Relaxed structures from a DFT study of these cases:
- the reaction O-H* + Ru(EtCp)2 → O-Ru(EtCp)* + EtCpH (Ru(EtCp)2 = bis(ethylcyclopentadienyl)ruthenium) at a full inhibitor layer of acetic acid (bound by AcOH + OH* → C2H3O2* + H2O; 4.5 per nm²), less one molecule per cell, on hydroxylated monoclinic ZrO2(-111), with 4.5 bridging OH per nm²
- bis(ethylcyclopentadienyl)ruthenium adsorbed on a full inhibitor layer of acetic acid (bound by AcOH + OH* → C2H3O2* + H2O; 4.5 per nm²), less one molecule per cell, on hydroxylated monoclinic ZrO2(-111), with 4.5 bridging OH per nm²
- bis(ethylcyclopentadienyl)ruthenium adsorbed on a full inhibitor layer of acetic acid (bound by AcOH + OH* → C2H3O2* + H2O; 4.5 per nm²) on hydroxylated monoclinic ZrO2(-111), with 4.5 bridging OH per nm²

They can include metastable forms and reference structures, such as a clean host or a free molecule. Learned potentials proposed many of the starting structures, and made any amorphous part.

A slab (C24H40O83RuZr36), relaxed in r2SCAN+rVV10 with the first 45 atoms held:
184
Lattice="11.9703 0 0 -4.9808 11.1149 0 0 0 30" pbc="T T F"
H 0.136 2.003 6.001
H 6.455 5.707 6.001
H 0.808 9.414 6
H 7.439 2.711 6.131
H 1.79 6.416 6.131
H -3.862 10.115 6.135
O -0.314 2.757 6.399
O 6.005 6.461 6.4
O 0.357 10.167 6.4
O 7.946 3.331 6.665
O 2.297 7.037 6.664
O -3.355 10.739 6.665
O 10.665 0.424 7.316
O 5.014 4.129 7.315
O -0.636 7.834 7.316
O 4.149 0.677 7.63
O 8.146 0.699 7.563
Zr 9.684 2.355 7.648
O -1.501 4.382 7.631
O 2.496 4.404 7.561
Zr 4.033 6.059 7.648
O -3.155 8.109 7.562
O 4.819 8.087 7.63
Zr -1.617 9.764 7.648
Zr 3.741 2.632 8.046
Zr -1.91 6.337 8.046
Zr 4.411 10.042 8.046
Zr 6.226 0.108 8.101
Zr 0.575 3.813 8.1
Zr 6.894 7.518 8.101
O 1.751 2.014 8.175
O 8.07 5.719 8.178
O 2.42 9.424 8.178
Zr 0.501 0.4 8.405
Zr 6.821 4.106 8.405
Zr 1.17 7.811 8.405
O 5.89 2.14 8.743
O 0.24 5.845 8.743
O 6.559 9.55 8.743
O -0.659 2.231 9.026
O 5.661 5.936 9.027
O 0.01 9.641 9.027
O 8.57 3.07 9.241
O 2.919 6.775 9.241
O -2.731 10.48 9.241
O 3.798 3 9.987
O -1.846 6.72 9.987
O 4.459 10.42 9.986
O 6.683 0.183 10.325
O 1.026 3.9 10.314
O 7.345 7.599 10.313
O 0.243 0.32 10.538
O 6.567 4.015 10.542
O 0.915 7.723 10.545
Zr 5.555 2.031 10.851
Zr -0.092 5.746 10.871
Zr 6.205 9.45 10.87
O 4.256 0.462 11.063
O -1.404 4.176 11.051
O 4.913 7.871 11.067
Zr -0.277 2.336 11.156
Zr 6.058 6.039 11.151
Zr 0.407 9.738 11.165
Zr -2.678 10.948 11.241
Zr 8.622 3.551 11.253
Zr 2.967 7.229 11.274
O 9.74 1.742 11.409
O 4.092 5.431 11.389
O -1.55 9.142 11.411
Zr 8.45 0.149 11.599
Zr 2.778 3.886 11.574
Zr -2.867 7.566 11.573
O 1.808 1.863 11.849
O 8.132 5.571 11.862
O 2.476 9.248 11.893
O 7.303 1.991 12.105
O 1.64 5.693 12.12
O -3.99 9.405 12.07
O 4.559 2.936 12.447
O 5.206 10.352 12.441
O -1.104 6.639 12.466
O -0.196 2.812 13.178
O 6.106 6.435 13.158
O 0.464 10.168 13.2
O -2.342 11.048 13.436
O 8.93 3.652 13.46
O 3.285 7.292 13.48
O 8.065 0.022 13.701
O 2.456 3.758 13.656
O -3.19 7.481 13.676
Zr 1.535 1.76 13.941
Zr 7.824 5.468 14.013
Zr 2.228 9.107 14.009
O 0.249 0.21 14.195
Zr 7.706 2.036 14.29
O 0.881 7.584 14.331
Zr -3.635 9.473 14.286
Zr 4.55 3.297 14.401
O 6.568 3.865 14.382
Zr -1.119 7.029 14.436
Zr 2.06 5.716 14.455
O 6.413 8.847 14.482
Zr 5.225 10.723 14.468
O 5.754 1.458 14.673
Zr -1.321 3.625 14.718
O 0.073 5.201 14.694
Zr 5.052 7.304 14.733
Zr -0.644 11.01 14.696
O 9.759 1.613 14.754
O 4.14 5.262 14.9
O -1.61 9.081 14.977
O 3.268 1.737 15.11
O -2.365 5.458 15.08
O 3.969 9.149 15.086
O 0.583 2.689 15.743
O 6.836 6.39 15.668
O 1.188 9.982 15.763
O 2.015 4.289 16.385
H 6.619 5.871 16.447
O 2.466 6.913 16.35
O -3.902 9.927 16.424
O 7.921 2.455 16.457
C 1.334 3.287 16.625
O 5.955 10.683 16.596
O 9.985 3.247 16.802
O 4.609 7.16 16.896
H -0.208 8.053 16.866
C 0.82 10.435 16.905
O -0.287 11.012 16.979
C 7.053 10.319 17.084
C 8.95 2.637 17.175
C 3.4 6.984 17.202
C -0.761 7.286 17.39
H -2.859 8.064 17.355
C -2.168 7.297 17.672
H 2.751 10.188 17.759
H 1.902 1.714 17.899
H 0.823 5.794 17.895
C 1.349 2.655 17.979
C -0.202 6.107 17.976
H 7.76 4.964 18.077
C 1.708 10.213 18.076
H 6.955 7.333 18.205
H 0.324 2.419 18.268
C -2.477 6.118 18.422
H 9.342 1.032 18.462
H 1.445 9.232 18.483
C 8.941 2.046 18.556
C -1.256 5.403 18.614
C 7.18 10.33 18.585
H 1.829 3.298 18.713
C 3.089 6.839 18.665
H 1.535 10.963 18.845
H 7.928 1.985 18.947
C 8.145 5.64 18.855
H 3.187 5.777 18.912
H 2.072 7.141 18.903
H -3.782 10.061 18.893
H -0.079 0.199 18.97
H 6.466 9.614 18.996
H -1.155 4.465 19.137
C 7.139 6.752 19.11
H 9.585 2.606 19.232
H 3.815 7.392 19.258
H 6.18 6.345 19.434
Ru -1.073 7.362 19.556
H 8.26 5.021 19.751
H 7.513 7.43 19.88
H -0.732 10.232 19.949
C -0.782 9.307 20.504
H 1.358 8.645 20.632
C 0.316 8.459 20.844
H -2.97 9.097 20.935
C -1.968 8.701 21.017
H -1.94 4.723 21.468
C -0.197 7.333 21.557
C -1.617 7.475 21.669
H 0.391 6.516 21.946
H 8.427 6.632 21.923
C -2.561 6.572 22.401
C -2.107 5.12 22.471
H 9.116 4.502 22.971
H -1.173 5.022 23.027
H -2.696 6.958 23.419

A slab (C24H40O83RuZr36), relaxed in r2SCAN+rVV10 with the first 45 atoms held:
184
Lattice="11.9703 0 0 -4.9808 11.1149 0 0 0 30" pbc="T T F"
H 0.136 2.003 6.001
H 6.455 5.707 6.001
H 0.808 9.414 6
H 7.439 2.711 6.131
H 1.79 6.416 6.131
H -3.862 10.115 6.135
O -0.314 2.757 6.399
O 6.005 6.461 6.4
O 0.357 10.167 6.4
O 7.946 3.331 6.665
O 2.297 7.037 6.664
O -3.355 10.739 6.665
O 10.665 0.424 7.316
O 5.014 4.129 7.315
O -0.636 7.834 7.316
O 4.149 0.677 7.63
O 8.146 0.699 7.563
Zr 9.684 2.355 7.648
O -1.501 4.382 7.631
O 2.496 4.404 7.561
Zr 4.033 6.059 7.648
O -3.155 8.109 7.562
O 4.819 8.087 7.63
Zr -1.617 9.764 7.648
Zr 3.741 2.632 8.046
Zr -1.91 6.337 8.046
Zr 4.411 10.042 8.046
Zr 6.226 0.108 8.101
Zr 0.575 3.813 8.1
Zr 6.894 7.518 8.101
O 1.751 2.014 8.175
O 8.07 5.719 8.178
O 2.42 9.424 8.178
Zr 0.501 0.4 8.405
Zr 6.821 4.106 8.405
Zr 1.17 7.811 8.405
O 5.89 2.14 8.743
O 0.24 5.845 8.743
O 6.559 9.55 8.743
O -0.659 2.231 9.026
O 5.661 5.936 9.027
O 0.01 9.641 9.027
O 8.57 3.07 9.241
O 2.919 6.775 9.241
O -2.731 10.48 9.241
O 3.8 3.001 9.986
O -1.846 6.722 9.987
O 4.459 10.422 9.986
O 6.685 0.184 10.326
O 1.025 3.901 10.313
O 7.345 7.6 10.313
O 0.242 0.318 10.538
O 6.567 4.015 10.543
O 0.915 7.724 10.546
Zr 5.558 2.03 10.851
Zr -0.094 5.747 10.87
Zr 6.205 9.45 10.869
O -1.405 4.176 11.046
O 4.256 0.462 11.059
O 4.912 7.871 11.058
Zr -0.278 2.336 11.154
Zr 6.056 6.041 11.154
Zr 0.407 9.739 11.166
Zr -2.678 10.947 11.241
Zr 8.621 3.553 11.255
Zr 2.967 7.232 11.274
O 9.74 1.742 11.414
O 4.092 5.431 11.394
O -1.549 9.142 11.414
Zr 8.45 0.148 11.602
Zr 2.778 3.886 11.569
Zr -2.869 7.567 11.573
O 1.808 1.864 11.842
O 8.129 5.574 11.862
O 2.476 9.25 11.894
O 7.305 1.993 12.109
O 1.64 5.694 12.116
O -3.991 9.404 12.072
O 4.556 2.928 12.443
O 5.201 10.341 12.444
O -1.11 6.636 12.467
O -0.193 2.82 13.175
O 6.108 6.456 13.161
O 0.472 10.18 13.199
O -2.341 11.051 13.432
O 8.939 3.664 13.461
O 3.289 7.297 13.474
O 2.457 3.758 13.649
O 8.068 0.025 13.706
O -3.193 7.484 13.677
Zr 1.536 1.759 13.933
Zr 7.826 5.476 14.015
Zr 2.231 9.108 14.013
O 0.243 0.211 14.167
Zr 7.71 2.045 14.291
O 0.877 7.591 14.313
Zr -3.637 9.477 14.287
Zr 4.554 3.298 14.394
O 6.566 3.869 14.35
Zr 2.059 5.717 14.44
Zr -1.12 7.037 14.434
O 6.42 8.846 14.518
Zr 5.225 10.726 14.47
O 5.762 1.464 14.692
Zr -1.315 3.633 14.717
O 0.073 5.208 14.694
Zr 5.045 7.3 14.748
Zr -0.641 11.015 14.691
O 9.76 1.618 14.755
O 4.143 5.261 14.892
O -1.607 9.083 14.965
O 3.271 1.739 15.102
O -2.365 5.471 15.095
O 3.973 9.148 15.092
O 0.601 2.684 15.735
O 6.814 6.362 15.673
O 1.192 9.982 15.776
O 2.475 6.916 16.287
O 7.956 2.553 16.44
O 2.026 4.293 16.372
H 6.594 5.815 16.432
O -3.879 10.013 16.421
C 1.381 3.264 16.603
O 5.96 10.718 16.584
O 10.052 3.242 16.814
O 4.589 7.126 16.935
C 0.777 10.404 16.913
H 0.314 7.742 17.04
O -0.337 10.977 16.959
C 7.071 10.399 17.076
C 8.987 2.677 17.17
C 3.374 6.914 17.184
C -0.538 7.273 17.514
H -2.129 8.852 17.475
H 1.95 1.618 17.784
H 7.353 7.418 17.823
C -1.824 7.857 17.76
H 2.644 9.979 17.847
C 1.468 2.588 17.933
H 0.253 5.23 17.959
C -0.564 5.932 18.01
C 1.608 10.175 18.124
H 0.456 2.41 18.3
H 9.155 1.005 18.421
H 7.312 4.944 18.355
C -2.655 6.869 18.376
C 8.935 2.07 18.543
C -1.863 5.691 18.537
H 2.043 3.178 18.643
C 2.977 6.627 18.6
H 1.192 9.296 18.628
C 7.193 10.454 18.576
H 3.054 5.544 18.733
C 7.861 7.018 18.706
H 1.944 6.91 18.796
H 1.525 11.021 18.804
H 11.784 0.287 18.945
H -3.748 10.307 18.898
H 7.94 2.167 18.974
H 9.77 4.764 18.969
H 6.566 9.662 18.993
C 7.195 5.713 19.125
H 9.689 2.501 19.199
H 6.127 5.861 19.289
H 3.662 7.108 19.298
H 7.733 7.76 19.498
Ru -0.936 7.289 19.679
H 7.632 5.319 20.046
H 1.566 8.552 20.635
H -0.711 10.01 20.742
C 0.597 8.201 20.956
C -0.603 8.974 21.026
H -3.366 9.324 21.168
C 0.307 6.887 21.432
H 1.01 6.071 21.511
C -1.644 8.143 21.552
C -1.072 6.853 21.8
H 8.259 7.717 21.782
C -3.034 8.57 21.888
H -1.601 6.002 22.204
C -3.135 9.135 23.307
H -2.478 9.997 23.427
H -4.156 9.45 23.532
H -2.84 8.387 24.044

A slab (C24H40O83RuZr36), relaxed in r2SCAN+rVV10 with the first 45 atoms held:
184
Lattice="11.9703 0 0 -4.9808 11.1149 0 0 0 30" pbc="T T F"
H 0.136 2.003 6.001
H 6.455 5.707 6.001
H 0.808 9.414 6
H 7.439 2.711 6.131
H 1.79 6.416 6.131
H -3.862 10.115 6.135
O -0.314 2.757 6.399
O 6.005 6.461 6.4
O 0.357 10.167 6.4
O 7.946 3.331 6.665
O 2.297 7.037 6.664
O -3.355 10.739 6.665
O 10.665 0.424 7.316
O 5.014 4.129 7.315
O -0.636 7.834 7.316
O 4.149 0.677 7.63
O 8.146 0.699 7.563
Zr 9.684 2.355 7.648
O -1.501 4.382 7.631
O 2.496 4.404 7.561
Zr 4.033 6.059 7.648
O -3.155 8.109 7.562
O 4.819 8.087 7.63
Zr -1.617 9.764 7.648
Zr 3.741 2.632 8.046
Zr -1.91 6.337 8.046
Zr 4.411 10.042 8.046
Zr 6.226 0.108 8.101
Zr 0.575 3.813 8.1
Zr 6.894 7.518 8.101
O 1.751 2.014 8.175
O 8.07 5.719 8.178
O 2.42 9.424 8.178
Zr 0.501 0.4 8.405
Zr 6.821 4.106 8.405
Zr 1.17 7.811 8.405
O 5.89 2.14 8.743
O 0.24 5.845 8.743
O 6.559 9.55 8.743
O -0.659 2.231 9.026
O 5.661 5.936 9.027
O 0.01 9.641 9.027
O 8.57 3.07 9.241
O 2.919 6.775 9.241
O -2.731 10.48 9.241
O 3.798 3.001 9.987
O -1.846 6.72 9.987
O 4.459 10.42 9.986
O 6.683 0.183 10.325
O 1.026 3.9 10.314
O 7.344 7.599 10.313
O 0.243 0.32 10.538
O 6.566 4.015 10.542
O 0.915 7.723 10.545
Zr 5.555 2.031 10.851
Zr -0.092 5.745 10.87
Zr 6.205 9.45 10.869
O -1.405 4.176 11.05
O 4.255 0.462 11.062
O 4.913 7.871 11.066
Zr -0.277 2.336 11.156
Zr 6.057 6.04 11.151
Zr 0.406 9.738 11.166
Zr -2.678 10.949 11.241
Zr 8.621 3.551 11.254
Zr 2.966 7.229 11.274
O 9.739 1.741 11.41
O 4.092 5.431 11.39
O -1.55 9.142 11.412
Zr 8.449 0.149 11.6
Zr 2.777 3.887 11.574
Zr -2.868 7.566 11.572
O 1.808 1.865 11.849
O 8.131 5.572 11.862
O 2.475 9.248 11.894
O 7.302 1.991 12.105
O 1.64 5.694 12.117
O -3.99 9.406 12.068
O 4.557 2.935 12.447
O 5.204 10.349 12.441
O -1.105 6.639 12.464
O -0.195 2.815 13.177
O 6.106 6.438 13.16
O 0.465 10.171 13.201
O -2.34 11.052 13.435
O 8.929 3.652 13.458
O 3.285 7.293 13.48
O 8.065 0.022 13.702
O 2.455 3.76 13.657
O -3.191 7.482 13.675
Zr 1.535 1.762 13.941
Zr 7.823 5.469 14.013
Zr 2.229 9.107 14.011
O 0.247 0.212 14.182
Zr 7.706 2.037 14.29
O 0.88 7.585 14.33
Zr -3.633 9.476 14.282
Zr 4.55 3.298 14.401
O 6.567 3.866 14.378
Zr -1.12 7.028 14.433
Zr 2.059 5.719 14.458
O 6.415 8.85 14.489
Zr 5.227 10.724 14.467
O 5.754 1.459 14.677
Zr -1.322 3.626 14.716
O 0.072 5.204 14.693
Zr 5.052 7.305 14.736
Zr -0.643 11.012 14.698
O 9.759 1.614 14.752
O 4.138 5.263 14.904
O -1.608 9.082 14.969
O 3.269 1.739 15.112
O -2.366 5.458 15.079
O 3.971 9.15 15.088
O 0.585 2.691 15.744
O 6.837 6.391 15.67
O 1.19 9.979 15.764
O 2.468 6.92 16.342
O 2.002 4.301 16.393
O -3.882 9.965 16.409
O 7.926 2.464 16.453
H 6.625 5.875 16.453
C 1.332 3.291 16.628
O 5.969 10.703 16.594
O 9.994 3.243 16.803
O 4.609 7.157 16.9
H -0.368 8.106 16.876
C 0.813 10.414 16.911
O -0.292 10.998 16.983
C 7.081 10.372 17.073
C 8.958 2.632 17.171
C 3.4 6.975 17.199
C -0.881 7.31 17.399
H -3.011 7.999 17.372
C -2.287 7.261 17.685
H 2.717 10.021 17.778
H 1.956 1.731 17.886
H 0.766 5.883 17.891
C 1.364 2.647 17.977
C -0.271 6.154 17.982
H 7.708 4.893 18.089
C 1.683 10.168 18.092
H 0.35 2.366 18.263
H 9.266 0.982 18.421
C -2.545 6.073 18.439
H 6.834 7.224 18.364
C 8.947 2.022 18.543
C -1.292 5.406 18.626
H 1.321 9.25 18.566
C 7.248 10.417 18.569
H 1.82 3.299 18.718
C 3.076 6.8 18.654
H -3.672 10.526 18.831
H 1.593 10.979 18.811
C 8.103 5.541 18.887
H 3.075 5.724 18.857
H 2.086 7.176 18.9
H 11.625 0.096 19.003
H 7.943 2.028 18.963
H 6.894 9.464 18.971
H 9.649 2.522 19.207
H -1.155 4.474 19.152
C 7.074 6.608 19.232
H 3.841 7.266 19.272
H 6.143 6.154 19.574
Ru -1.188 7.366 19.561
H 8.265 4.885 19.748
H 7.459 7.257 20.022
H -0.577 10.194 19.957
C -0.769 9.287 20.51
H 1.07 5.2 20.565
H 1.272 8.405 20.802
H -2.994 9.322 20.753
C 0.203 8.329 20.942
C -2.053 8.824 20.927
H 2.155 6.232 21.495
C 1.349 5.501 21.577
C -0.475 7.264 21.621
C -1.872 7.582 21.608
H -2.652 6.973 22.042
H 1.743 4.632 22.107
C 0.142 6.082 22.302
H -0.626 5.312 22.417
H 0.435 6.375 23.318

A slab (C10H22O83Zr36), relaxed in r2SCAN+rVV10 with the first 45 atoms held:
151
Lattice="11.9703 0 0 -4.9808 11.1149 0 0 0 27.5" pbc="T T F"
H 0.136 2.003 6.001
H 6.455 5.707 6.001
H 0.808 9.414 6
H 7.439 2.711 6.131
H 1.79 6.416 6.131
H -3.862 10.115 6.135
O -0.314 2.757 6.399
O 6.005 6.461 6.4
O 0.357 10.167 6.4
O 7.946 3.331 6.665
O 2.297 7.037 6.664
O -3.355 10.739 6.665
O 10.665 0.424 7.316
O 5.014 4.129 7.315
O -0.636 7.834 7.316
O 4.149 0.677 7.63
O 8.146 0.699 7.563
Zr 9.684 2.355 7.648
O -1.501 4.382 7.631
O 2.496 4.404 7.561
Zr 4.033 6.059 7.648
O -3.155 8.109 7.562
O 4.819 8.087 7.63
Zr -1.617 9.764 7.647
Zr 3.741 2.632 8.046
Zr -1.91 6.337 8.046
Zr 4.411 10.042 8.046
Zr 6.226 0.108 8.101
Zr 0.575 3.813 8.1
Zr 6.894 7.518 8.101
O 1.751 2.014 8.175
O 8.07 5.719 8.178
O 2.42 9.424 8.178
Zr 0.501 0.4 8.405
Zr 6.821 4.106 8.405
Zr 1.17 7.811 8.405
O 5.89 2.14 8.743
O 0.24 5.845 8.743
O 6.559 9.55 8.743
O -0.659 2.231 9.026
O 5.661 5.936 9.027
O 0.01 9.641 9.027
O 8.57 3.07 9.241
O 2.919 6.775 9.241
O -2.731 10.48 9.241
O 3.801 3 9.987
O -1.845 6.723 9.98
O 4.459 10.426 9.987
O 6.685 0.186 10.328
O 1.028 3.896 10.312
O 7.34 7.599 10.31
O 0.242 0.322 10.537
O 6.566 4.014 10.544
O 0.917 7.725 10.546
Zr 5.559 2.03 10.853
Zr -0.088 5.742 10.858
Zr 6.202 9.455 10.872
O -1.404 4.176 11.042
O 4.256 0.461 11.059
O 4.912 7.871 11.06
Zr -0.277 2.335 11.157
Zr 6.054 6.04 11.158
Zr 0.408 9.74 11.168
Zr -2.677 10.948 11.244
Zr 8.622 3.555 11.256
Zr 2.968 7.234 11.276
O 9.741 1.746 11.417
O 4.093 5.43 11.397
O -1.547 9.141 11.418
Zr 8.451 0.152 11.606
Zr 2.78 3.881 11.571
Zr -2.878 7.572 11.554
O 1.809 1.859 11.851
O 8.126 5.575 11.861
O 2.478 9.254 11.894
O 7.307 1.995 12.114
O 1.641 5.69 12.114
O -3.992 9.41 12.062
O 4.552 2.921 12.447
O -1.116 6.631 12.436
O 5.204 10.351 12.447
O -0.194 2.817 13.18
O 6.107 6.455 13.168
O 0.474 10.19 13.203
O -2.336 11.038 13.445
O 8.945 3.671 13.467
O 3.299 7.299 13.471
O 8.075 0.032 13.712
O 2.455 3.755 13.653
O -3.19 7.491 13.653
Zr 1.537 1.756 13.943
Zr 7.825 5.482 14.018
Zr 2.239 9.11 14.013
O 0.248 0.208 14.179
Zr 7.713 2.051 14.3
O 6.563 3.872 14.327
O 0.88 7.592 14.265
Zr -3.633 9.469 14.294
Zr 4.554 3.299 14.399
Zr 2.057 5.717 14.429
Zr -1.114 7.045 14.378
O 6.415 8.851 14.497
Zr 5.231 10.731 14.48
O 5.769 1.465 14.713
Zr -1.313 3.643 14.72
O 0.07 5.223 14.694
Zr -0.635 11.008 14.704
O 9.759 1.626 14.79
Zr 5.046 7.303 14.756
O 4.135 5.26 14.894
O -1.592 9.055 14.986
O 3.275 1.734 15.107
O -2.36 5.501 15.089
O 3.978 9.15 15.097
O 0.588 2.693 15.733
O 6.826 6.387 15.672
O 1.199 9.965 15.772
O 2.448 6.936 16.257
O 7.959 2.644 16.432
O 1.997 4.303 16.396
O -3.873 9.944 16.414
H 6.693 5.938 16.51
C 1.359 3.269 16.616
O 5.979 10.684 16.597
O 10.044 3.353 16.829
O 4.554 7.108 16.943
C 0.781 10.347 16.922
O -0.317 10.944 16.982
C 7.077 10.309 17.08
C 8.965 2.812 17.185
C 3.333 6.902 17.166
H 2.011 1.634 17.762
H 2.661 9.971 17.846
C 1.453 2.561 17.929
C 1.61 10.052 18.125
H 0.45 2.292 18.262
H 1.288 9.087 18.524
H 9.231 1.261 18.565
C 8.875 2.296 18.592
C 2.911 6.591 18.572
C 7.194 10.241 18.578
H 1.967 3.165 18.672
H 1.829 6.603 18.67
H 3.272 5.587 18.806
H 7.846 2.295 18.945
H 6.774 9.282 18.892
H -3.736 10.282 18.892
H 1.455 10.809 18.89
H 6.609 11.03 19.048
H 9.52 2.863 19.259
H 3.379 7.283 19.272

A slab (C10H22O83Zr36), relaxed in r2SCAN+rVV10 with the first 45 atoms held:
151
Lattice="11.9703 0 0 -4.9808 11.1149 0 0 0 27.5" pbc="T T F"
H 0.136 2.003 6.001
H 6.455 5.707 6.001
H 0.808 9.414 6
H 7.439 2.711 6.131
H 1.79 6.416 6.131
H -3.862 10.115 6.135
O -0.314 2.757 6.399
O 6.005 6.461 6.4
O 0.357 10.167 6.4
O 7.946 3.331 6.665
O 2.297 7.037 6.664
O -3.355 10.739 6.665
O 10.665 0.424 7.316
O 5.014 4.129 7.315
O -0.636 7.834 7.316
O 4.149 0.677 7.63
O 8.146 0.699 7.563
Zr 9.684 2.355 7.648
O -1.501 4.382 7.631
O 2.496 4.404 7.561
Zr 4.033 6.059 7.648
O -3.155 8.109 7.562
O 4.819 8.087 7.63
Zr -1.617 9.764 7.647
Zr 3.741 2.632 8.046
Zr -1.91 6.337 8.046
Zr 4.411 10.042 8.046
Zr 6.226 0.108 8.101
Zr 0.575 3.813 8.1
Zr 6.894 7.518 8.101
O 1.751 2.014 8.175
O 8.07 5.719 8.178
O 2.42 9.424 8.178
Zr 0.501 0.4 8.405
Zr 6.821 4.106 8.405
Zr 1.17 7.811 8.405
O 5.89 2.14 8.743
O 0.24 5.845 8.743
O 6.559 9.55 8.743
O -0.659 2.231 9.026
O 5.661 5.936 9.027
O 0.01 9.641 9.027
O 8.57 3.07 9.241
O 2.919 6.775 9.241
O -2.731 10.48 9.241
O 3.801 2.999 9.987
O -1.846 6.723 9.98
O 4.458 10.425 9.987
O 6.685 0.187 10.328
O 1.028 3.897 10.312
O 7.34 7.599 10.309
O 0.242 0.321 10.537
O 6.566 4.014 10.544
O 0.917 7.724 10.545
Zr 5.559 2.03 10.853
Zr -0.088 5.742 10.858
Zr 6.201 9.455 10.872
O -1.404 4.176 11.043
O 4.256 0.461 11.06
O 4.911 7.871 11.061
Zr -0.278 2.335 11.158
Zr 6.053 6.04 11.157
Zr 0.407 9.742 11.168
Zr -2.678 10.947 11.243
Zr 8.621 3.554 11.256
Zr 2.967 7.232 11.275
O 9.74 1.745 11.417
O 4.092 5.429 11.396
O -1.547 9.141 11.417
Zr 8.451 0.152 11.607
Zr 2.779 3.881 11.572
Zr -2.879 7.572 11.555
O 1.809 1.859 11.852
O 8.126 5.575 11.861
O 2.477 9.254 11.895
O 7.306 1.996 12.114
O 1.641 5.69 12.113
O -3.993 9.409 12.062
O 4.552 2.922 12.447
O -1.116 6.632 12.436
O 5.203 10.351 12.448
O -0.194 2.816 13.179
O 6.107 6.455 13.168
O 0.473 10.189 13.204
O -2.337 11.036 13.446
O 8.945 3.67 13.466
O 3.298 7.298 13.471
O 8.074 0.032 13.711
O 2.455 3.756 13.654
O -3.191 7.491 13.653
Zr 1.536 1.756 13.944
Zr 7.825 5.482 14.016
Zr 2.239 9.109 14.011
O 0.247 0.208 14.18
Zr 7.713 2.052 14.3
O 6.562 3.872 14.324
O 0.88 7.591 14.268
Zr -3.633 9.468 14.294
Zr 4.555 3.298 14.398
Zr 2.058 5.717 14.431
Zr -1.114 7.044 14.379
O 6.415 8.851 14.496
Zr 5.231 10.73 14.481
O 5.769 1.466 14.715
Zr -1.315 3.642 14.72
O 0.069 5.222 14.692
Zr -0.635 11.007 14.706
O 9.758 1.626 14.793
Zr 5.046 7.302 14.755
O 4.135 5.261 14.895
O -1.59 9.054 14.986
O 3.275 1.733 15.107
O -2.361 5.5 15.088
O 3.977 9.15 15.097
O 0.587 2.693 15.731
O 6.825 6.387 15.672
O 1.196 9.966 15.771
O 2.447 6.934 16.261
O 7.959 2.659 16.43
O 1.996 4.303 16.396
O -3.87 9.945 16.412
H 6.687 5.938 16.508
C 1.354 3.272 16.617
O 5.981 10.682 16.597
O 10.047 3.357 16.83
O 4.554 7.107 16.94
C 0.779 10.346 16.921
O -0.319 10.943 16.983
C 7.082 10.317 17.078
C 8.96 2.832 17.187
C 3.335 6.901 17.167
H 2.011 1.65 17.774
H 2.656 9.949 17.843
C 1.438 2.569 17.934
C 1.607 10.048 18.124
H 0.435 2.287 18.255
H 1.27 9.092 18.533
H 9.198 1.3 18.599
C 8.856 2.34 18.602
C 2.918 6.592 18.575
C 7.213 10.271 18.577
H 1.937 3.182 18.681
H 1.836 6.602 18.677
H 3.284 5.59 18.81
H 7.824 2.36 18.947
H 6.868 9.286 18.902
H -3.719 10.385 18.88
H 1.465 10.814 18.882
H 6.578 11.021 19.044
H 9.504 2.913 19.263
H 3.389 7.287 19.271
